Relaxed surfaces of LiNb2O4 (Pnnm)

Miller indices refer to the conventional cell with roughly a = 5.2 Å, b = 10.7 Å, c = 3.0 Å. A slab's termination, or an adsorbate's site, needn't be the most stable one. Unless it was free, the lattice is the bulk crystal's, which may come from another functional.

A (010) slab with H added as an adsorbate (1 H, 4 Li, 8 Nb and 16 O atoms), relaxed in RPBE with the first 19 atoms held:
29
Lattice="-2.9683 5.1451 0 -5.9433 0 0 0 0 25.6571" pbc="T T F"
Li -5.909 0.02 6.545
O -5.891 1.687 7.577
O -7.425 4.346 7.577
O -4.337 4.355 7.613
O -2.896 1.758 7.687
Nb -4.383 0.9 8.84
Nb -5.883 3.463 8.766
Nb -1.424 0.911 8.907
Nb -2.893 3.456 8.907
O -5.834 1.793 10.054
O -7.305 4.342 10.054
O -4.455 4.287 10.118
O -2.955 1.724 10.162
Li -4.47 2.596 11.579
Li -5.926 5.121 11.579
O -4.473 0.848 12.995
O -5.941 3.43 13.039
O -1.593 0.779 13.104
O -3.091 3.376 13.104
Nb -6.01 1.664 14.252
Nb -3.048 1.701 14.336
Nb -7.534 4.24 14.268
Nb -4.484 4.232 14.409
H -6.012 5.092 14.464
O -4.596 0.842 15.502
O -1.509 0.902 15.607
O -6.066 3.314 15.576
O -2.98 3.375 15.62
Li -1.496 2.529 16.649

A (010) slab with OH added as an adsorbate (1 H, 4 Li, 8 Nb and 17 O atoms), relaxed in RPBE with the first 19 atoms held:
30
Lattice="-2.9683 5.1451 0 -5.9433 0 0 0 0 25.6571" pbc="T T F"
Li -5.909 0.02 6.545
O -5.891 1.687 7.577
O -7.425 4.346 7.577
O -4.337 4.355 7.613
O -2.896 1.758 7.687
Nb -4.383 0.9 8.84
Nb -5.883 3.463 8.766
Nb -1.424 0.911 8.907
Nb -2.893 3.456 8.907
O -5.834 1.793 10.054
O -7.305 4.342 10.054
O -4.455 4.287 10.118
O -2.955 1.724 10.162
Li -4.47 2.596 11.579
Li -5.926 5.121 11.579
O -4.473 0.848 12.995
O -5.941 3.43 13.039
O -1.593 0.779 13.104
O -3.091 3.376 13.104
Nb -6.018 1.655 14.259
Nb -3.047 1.668 14.339
Nb -7.512 4.248 14.254
Nb -4.521 4.249 14.397
O -4.531 0.815 15.454
O -1.529 0.879 15.542
O -6.059 3.366 15.508
O -2.967 3.381 15.546
Li -7.402 2.672 17.09
O -7.379 2.649 18.827
H -7.358 2.724 19.79

A (010) slab with OH added as an adsorbate (1 H, 12 Li, 24 Nb and 49 O atoms, net moment 4.6 μB), relaxed in r2SCAN with the first 45 atoms held:
86
Lattice="0.0356 10.1721 0 -8.8093 5.086 0 0 0 25.2454" pbc="T T F"
Li -8.774 5.107 6.451
Li -2.889 5.107 6.451
Li -5.813 10.193 6.451
O -7.346 4.306 7.489
O -4.261 4.318 7.526
O -1.462 4.306 7.489
O -8.747 6.743 7.489
O -2.863 6.743 7.489
O -7.185 9.404 7.526
O -4.386 9.392 7.489
O -1.301 9.404 7.526
O -5.787 11.829 7.489
O -2.849 1.746 7.583
O -5.774 6.832 7.583
O -8.698 11.918 7.583
Nb -5.809 3.428 8.666
Nb -7.242 5.987 8.73
Nb -1.357 5.987 8.73
Nb -8.733 8.514 8.666
Nb -2.848 8.514 8.666
Nb -4.282 11.073 8.73
Nb -1.416 0.91 8.804
Nb -2.85 3.405 8.804
Nb -4.34 5.996 8.804
Nb -5.775 8.491 8.804
Nb -7.265 11.082 8.804
Nb -8.699 13.577 8.804
O -7.221 4.304 9.939
O -1.336 4.304 9.939
O -8.686 6.853 9.939
O -2.802 6.853 9.939
O -4.26 9.39 9.939
O -5.726 11.939 9.939
O -2.912 1.71 10.045
O -4.389 4.244 10.003
O -5.836 6.796 10.045
O -7.314 9.33 10.003
O -1.429 9.33 10.003
O -8.761 11.882 10.045
Li -4.423 2.576 11.373
Li -5.848 5.053 11.373
Li -7.348 7.662 11.373
Li -1.463 7.662 11.373
Li -8.773 10.139 11.373
Li -2.888 10.139 11.373
O 0.006 3.405 12.74
O -7.352 5.929 12.742
O -1.462 5.937 12.697
O -2.904 8.468 12.741
O -4.4 10.992 12.729
O -5.877 13.546 12.733
O -3.057 3.32 12.777
O -4.525 5.862 12.807
O -5.96 8.398 12.829
O -0.105 8.397 12.817
O -7.464 10.944 12.815
O -1.544 10.971 12.813
Nb -1.564 4.196 13.893
Nb -3.022 6.724 13.921
Nb -5.898 11.799 13.948
Nb -0.035 1.643 13.98
Nb -4.484 4.182 14.047
Nb -0.062 6.737 14.019
Nb -4.447 9.31 14
Nb -2.993 11.813 14.046
Nb -7.397 14.398 13.954
Nb -5.948 6.741 14.09
Nb -7.354 9.261 14.092
Nb -1.514 9.338 14.087
O -1.557 5.877 15.145
O -1.517 0.886 15.244
O -2.936 3.388 15.22
O -0.164 3.374 15.187
O -7.425 5.866 15.191
O -4.381 5.877 15.246
O -5.886 8.437 15.241
O -2.968 8.359 15.167
O -4.472 10.986 15.18
O -7.405 11.063 15.25
O -5.988 13.474 15.209
O 0.026 8.385 15.252
Li -7.347 12.681 16.373
Li -2.9 5.274 16.648
Li -1.502 2.991 16.696
O -2.109 4.215 17.836
H -1.903 4.359 18.755

A (010) slab with N added as an adsorbate (12 Li, 1 N, 24 Nb and 48 O atoms, net moment 1 μB), relaxed in r2SCAN with the first 45 atoms held:
85
Lattice="0.0356 10.1721 0 -8.8093 5.086 0 0 0 25.2454" pbc="T T F"
Li -8.774 5.107 6.451
Li -2.889 5.107 6.451
Li -5.813 10.193 6.451
O -7.346 4.306 7.489
O -4.261 4.318 7.526
O -1.462 4.306 7.489
O -8.747 6.743 7.489
O -2.863 6.743 7.489
O -7.185 9.404 7.526
O -4.386 9.392 7.489
O -1.301 9.404 7.526
O -5.787 11.829 7.489
O -2.849 1.746 7.583
O -5.774 6.832 7.583
O -8.698 11.918 7.583
Nb -5.809 3.428 8.666
Nb -7.242 5.987 8.73
Nb -1.357 5.987 8.73
Nb -8.733 8.514 8.666
Nb -2.848 8.514 8.666
Nb -4.282 11.073 8.73
Nb -1.416 0.91 8.804
Nb -2.85 3.405 8.804
Nb -4.34 5.996 8.804
Nb -5.775 8.491 8.804
Nb -7.265 11.082 8.804
Nb -8.699 13.577 8.804
O -7.221 4.304 9.939
O -1.336 4.304 9.939
O -8.686 6.853 9.939
O -2.802 6.853 9.939
O -4.26 9.39 9.939
O -5.726 11.939 9.939
O -2.912 1.71 10.045
O -4.389 4.244 10.003
O -5.836 6.796 10.045
O -7.314 9.33 10.003
O -1.429 9.33 10.003
O -8.761 11.882 10.045
Li -4.423 2.576 11.373
Li -5.848 5.053 11.373
Li -7.348 7.662 11.373
Li -1.463 7.662 11.373
Li -8.773 10.139 11.373
Li -2.888 10.139 11.373
O -5.841 3.388 12.734
O -7.341 5.93 12.742
O -1.46 5.914 12.684
O -8.783 8.506 12.734
O -2.942 8.46 12.745
O -4.397 11.022 12.684
O -3.092 3.331 12.793
O -0.126 8.433 12.783
O -7.45 10.911 12.793
O -1.549 10.907 12.783
O -4.513 5.862 12.856
O -5.977 8.408 12.856
Nb -0.102 1.689 13.909
Nb -1.574 4.191 13.915
Nb -2.966 6.721 13.943
Nb -4.457 9.313 13.943
Nb -5.943 11.79 13.915
Nb -7.365 14.32 13.909
Nb -0.062 6.753 13.986
Nb -2.969 11.808 13.986
Nb -4.46 4.231 14.097
Nb -7.361 9.275 14.097
Nb -1.518 9.279 14.082
Nb -5.949 6.731 14.155
O -1.499 5.867 15.139
O -4.458 11.011 15.139
O -1.529 0.883 15.238
O -2.952 3.314 15.247
O -0.134 3.344 15.209
N -7.503 5.837 15.168
O -3.039 8.404 15.226
O 0.029 8.406 15.238
O -7.395 11.039 15.247
O -5.951 13.46 15.209
O -4.326 5.947 15.28
O -5.81 8.527 15.28
O -6.806 6.238 16.201
Li -1.506 2.536 16.289
Li -4.41 7.616 16.346
Li -7.34 12.681 16.289

A (010) slab with N added as an adsorbate (12 Li, 1 N, 24 Nb and 48 O atoms, net moment 4.8 μB), relaxed in r2SCAN with the first 45 atoms held:
85
Lattice="0.0356 10.1721 0 -8.8093 5.086 0 0 0 25.2454" pbc="T T F"
Li -8.774 5.107 6.451
Li -2.889 5.107 6.451
Li -5.813 10.193 6.451
O -7.346 4.306 7.489
O -4.261 4.318 7.526
O -1.462 4.306 7.489
O -8.747 6.743 7.489
O -2.863 6.743 7.489
O -7.185 9.404 7.526
O -4.386 9.392 7.489
O -1.301 9.404 7.526
O -5.787 11.829 7.489
O -2.849 1.746 7.583
O -5.774 6.832 7.583
O -8.698 11.918 7.583
Nb -5.809 3.428 8.666
Nb -7.242 5.987 8.73
Nb -1.357 5.987 8.73
Nb -8.733 8.514 8.666
Nb -2.848 8.514 8.666
Nb -4.282 11.073 8.73
Nb -1.416 0.91 8.804
Nb -2.85 3.405 8.804
Nb -4.34 5.996 8.804
Nb -5.775 8.491 8.804
Nb -7.265 11.082 8.804
Nb -8.699 13.577 8.804
O -7.221 4.304 9.939
O -1.336 4.304 9.939
O -8.686 6.853 9.939
O -2.802 6.853 9.939
O -4.26 9.39 9.939
O -5.726 11.939 9.939
O -2.912 1.71 10.045
O -4.389 4.244 10.003
O -5.836 6.796 10.045
O -7.314 9.33 10.003
O -1.429 9.33 10.003
O -8.761 11.882 10.045
Li -4.423 2.576 11.373
Li -5.848 5.053 11.373
Li -7.348 7.662 11.373
Li -1.463 7.662 11.373
Li -8.773 10.139 11.373
Li -2.888 10.139 11.373
O -0.006 3.381 12.737
O -7.36 5.92 12.696
O -1.471 5.927 12.707
O -4.391 11.006 12.707
O -5.855 13.552 12.737
O -3.053 3.32 12.804
O -4.516 5.856 12.805
O -5.984 8.409 12.805
O -0.093 8.38 12.805
O -2.908 8.48 12.816
O -7.44 10.95 12.804
O -1.578 10.962 12.805
Nb -0.035 1.637 13.939
Nb -1.534 4.224 13.944
Nb -5.895 11.807 13.944
Nb -7.376 14.404 13.939
Nb -5.944 6.734 14.008
Nb -2.999 6.687 13.964
Nb -0.055 6.711 14.018
Nb -4.503 9.302 13.964
Nb -3.001 11.834 14.018
Nb -4.472 4.186 14.08
Nb -7.405 9.287 14.08
Nb -1.441 9.323 14.086
O -0.132 3.305 15.223
O -7.416 5.887 15.16
O -1.535 5.876 15.163
N -2.994 8.43 15.246
O -4.467 10.975 15.163
O -5.984 13.481 15.223
O -1.523 0.896 15.251
O -2.927 3.317 15.259
O -4.471 5.944 15.264
O -5.885 8.404 15.264
O -7.38 11.06 15.259
O -8.765 13.491 15.251
Li -1.504 2.52 16.316
Li -7.353 12.691 16.316
Li -4.731 7.431 16.511
O -3.097 8.371 16.539

A (010) slab (12 Li, 24 Nb and 48 O atoms, net moment 2.5 μB), relaxed in r2SCAN with the first 45 atoms held:
84
Lattice="0.0356 10.1721 0 -8.8093 5.086 0 0 0 25.2454" pbc="T T F"
Li -8.774 5.107 6.451
Li -2.889 5.107 6.451
Li -5.813 10.193 6.451
O -7.346 4.306 7.489
O -4.261 4.318 7.526
O -1.462 4.306 7.489
O -8.747 6.743 7.489
O -2.863 6.743 7.489
O -7.185 9.404 7.526
O -4.386 9.392 7.489
O -1.301 9.404 7.526
O -5.787 11.829 7.489
O -2.849 1.746 7.583
O -5.774 6.832 7.583
O -8.698 11.918 7.583
Nb -5.809 3.428 8.666
Nb -7.242 5.987 8.73
Nb -1.357 5.987 8.73
Nb -8.733 8.514 8.666
Nb -2.848 8.514 8.666
Nb -4.282 11.073 8.73
Nb -1.416 0.91 8.804
Nb -2.85 3.405 8.804
Nb -4.34 5.996 8.804
Nb -5.775 8.491 8.804
Nb -7.265 11.082 8.804
Nb -8.699 13.577 8.804
O -7.221 4.304 9.939
O -1.336 4.304 9.939
O -8.686 6.853 9.939
O -2.802 6.853 9.939
O -4.26 9.39 9.939
O -5.726 11.939 9.939
O -2.912 1.71 10.045
O -4.389 4.244 10.003
O -5.836 6.796 10.045
O -7.314 9.33 10.003
O -1.429 9.33 10.003
O -8.761 11.882 10.045
Li -4.423 2.576 11.373
Li -5.848 5.053 11.373
Li -7.348 7.662 11.373
Li -1.463 7.662 11.373
Li -8.773 10.139 11.373
Li -2.888 10.139 11.373
O 0.002 3.399 12.741
O -7.381 5.908 12.708
O -1.466 5.905 12.702
O -4.408 11.02 12.702
O -5.835 13.55 12.741
O -3.101 3.316 12.803
O -4.521 5.872 12.813
O -5.973 8.397 12.813
O -0.117 8.437 12.805
O -2.949 8.456 12.752
O -7.467 10.91 12.803
O -1.541 10.913 12.805
Nb -0.074 1.672 13.938
Nb -1.583 4.177 13.926
Nb -5.96 11.788 13.926
Nb -7.366 14.352 13.938
Nb -5.986 6.709 14.029
Nb -2.962 6.7 13.953
Nb -0.068 6.766 14.003
Nb -4.473 9.328 13.953
Nb -2.96 11.795 14.003
Nb -4.475 4.236 14.085
Nb -7.364 9.259 14.085
Nb -1.553 9.259 14.093
O -1.517 5.854 15.149
O -4.477 11.002 15.149
O -0.134 3.331 15.22
O -7.457 5.863 15.157
O -3.069 8.387 15.232
O -5.962 13.466 15.22
O -2.965 3.309 15.255
O -4.456 5.972 15.266
O -5.854 8.403 15.266
O 0.018 8.424 15.258
O -7.405 11.031 15.255
O -1.484 11.036 15.258
Li -1.515 2.52 16.288
Li -4.435 7.601 16.302
Li -7.358 12.681 16.288

A (010) slab with H added as an adsorbate (1 H, 12 Li, 24 Nb and 48 O atoms, net moment 2.3 μB), relaxed in r2SCAN with the first 45 atoms held:
85
Lattice="0.0356 10.1721 0 -8.8093 5.086 0 0 0 25.2454" pbc="T T F"
Li -8.774 5.107 6.451
Li -2.889 5.107 6.451
Li -5.813 10.193 6.451
O -7.346 4.306 7.489
O -4.261 4.318 7.526
O -1.462 4.306 7.489
O -8.747 6.743 7.489
O -2.863 6.743 7.489
O -7.185 9.404 7.526
O -4.386 9.392 7.489
O -1.301 9.404 7.526
O -5.787 11.829 7.489
O -2.849 1.746 7.583
O -5.774 6.832 7.583
O -8.698 11.918 7.583
Nb -5.809 3.428 8.666
Nb -7.242 5.987 8.73
Nb -1.357 5.987 8.73
Nb -8.733 8.514 8.666
Nb -2.848 8.514 8.666
Nb -4.282 11.073 8.73
Nb -1.416 0.91 8.804
Nb -2.85 3.405 8.804
Nb -4.34 5.996 8.804
Nb -5.775 8.491 8.804
Nb -7.265 11.082 8.804
Nb -8.699 13.577 8.804
O -7.221 4.304 9.939
O -1.336 4.304 9.939
O -8.686 6.853 9.939
O -2.802 6.853 9.939
O -4.26 9.39 9.939
O -5.726 11.939 9.939
O -2.912 1.71 10.045
O -4.389 4.244 10.003
O -5.836 6.796 10.045
O -7.314 9.33 10.003
O -1.429 9.33 10.003
O -8.761 11.882 10.045
Li -4.423 2.576 11.373
Li -5.848 5.053 11.373
Li -7.348 7.662 11.373
Li -1.463 7.662 11.373
Li -8.773 10.139 11.373
Li -2.888 10.139 11.373
O -5.84 3.389 12.741
O -7.357 5.92 12.699
O -8.795 8.493 12.738
O -2.914 8.468 12.74
O -4.38 11.03 12.695
O -3.064 3.332 12.803
O -4.485 5.871 12.8
O -1.445 5.91 12.779
O -5.969 8.422 12.8
O -0.088 8.445 12.799
O -7.439 10.927 12.797
O -1.521 10.922 12.802
Nb -0.049 1.665 13.938
Nb -1.555 4.145 13.928
Nb -2.992 6.749 13.942
Nb -4.462 9.315 13.942
Nb -5.925 11.803 13.925
Nb -7.334 14.372 13.939
Nb -5.948 6.732 14.013
Nb 0 6.805 13.998
Nb -2.939 11.801 14
Nb -4.447 4.249 14.083
Nb -7.346 9.273 14.078
Nb -1.517 9.268 14.087
O -0.124 3.338 15.23
O -7.428 5.881 15.16
O -3.036 8.401 15.239
O -4.448 11.004 15.151
O -5.92 13.486 15.221
O -2.928 3.322 15.268
O -1.499 5.872 15.275
O -4.426 5.977 15.274
O -5.861 8.429 15.265
O -1.466 11.028 15.26
O -7.381 11.053 15.262
O -8.763 13.518 15.269
H -1.531 5.824 16.232
Li -1.49 2.457 16.266
Li -4.463 7.645 16.262
Li -7.285 12.723 16.267

A (010) slab with F added as an adsorbate (1 F, 12 Li, 24 Nb and 48 O atoms, net moment 4.6 μB), relaxed in r2SCAN with the first 45 atoms held:
85
Lattice="0.0356 10.1721 0 -8.8093 5.086 0 0 0 25.2454" pbc="T T F"
Li -8.774 5.107 6.451
Li -2.889 5.107 6.451
Li -5.813 10.193 6.451
O -7.346 4.306 7.489
O -4.261 4.318 7.526
O -1.462 4.306 7.489
O -8.747 6.743 7.489
O -2.863 6.743 7.489
O -7.185 9.404 7.526
O -4.386 9.392 7.489
O -1.301 9.404 7.526
O -5.787 11.829 7.489
O -2.849 1.746 7.583
O -5.774 6.832 7.583
O -8.698 11.918 7.583
Nb -5.809 3.428 8.666
Nb -7.242 5.987 8.73
Nb -1.357 5.987 8.73
Nb -8.733 8.514 8.666
Nb -2.848 8.514 8.666
Nb -4.282 11.073 8.73
Nb -1.416 0.91 8.804
Nb -2.85 3.405 8.804
Nb -4.34 5.996 8.804
Nb -5.775 8.491 8.804
Nb -7.265 11.082 8.804
Nb -8.699 13.577 8.804
O -7.221 4.304 9.939
O -1.336 4.304 9.939
O -8.686 6.853 9.939
O -2.802 6.853 9.939
O -4.26 9.39 9.939
O -5.726 11.939 9.939
O -2.912 1.71 10.045
O -4.389 4.244 10.003
O -5.836 6.796 10.045
O -7.314 9.33 10.003
O -1.429 9.33 10.003
O -8.761 11.882 10.045
Li -4.423 2.576 11.373
Li -5.848 5.053 11.373
Li -7.348 7.662 11.373
Li -1.463 7.662 11.373
Li -8.773 10.139 11.373
Li -2.888 10.139 11.373
O 0.003 3.396 12.745
O -1.457 5.93 12.663
O -2.912 8.467 12.745
O -3.08 3.3 12.794
O -4.546 5.85 12.794
O -7.379 5.928 12.756
O -5.966 8.398 12.832
O -0.109 8.397 12.816
O -7.456 10.94 12.816
O -4.402 10.985 12.756
O -1.557 10.963 12.832
O -5.88 13.538 12.754
Nb -1.579 4.185 13.87
Nb -3.026 6.702 13.87
Nb -0.054 1.643 14.014
Nb -0.062 6.732 14
Nb -4.456 9.299 14.014
Nb -5.903 11.792 13.966
Nb -7.401 14.397 13.966
Nb -4.493 4.184 14.071
Nb -5.967 6.735 14.082
Nb -7.364 9.256 14.098
Nb -1.518 9.324 14.098
Nb -2.994 11.799 14.082
O -1.558 5.872 15.108
O -2.938 3.396 15.226
O -0.182 3.422 15.191
O -7.432 5.866 15.204
O -4.393 5.924 15.226
O -2.984 8.293 15.191
O -5.891 8.43 15.249
O -4.482 10.97 15.204
O -1.491 11.012 15.249
O -6 13.469 15.228
O 0.013 8.369 15.253
O -7.419 11.059 15.253
Li -7.367 12.683 16.381
Li -1.816 4.118 16.73
Li -3.204 6.531 16.73
F -2.48 5.342 17.739
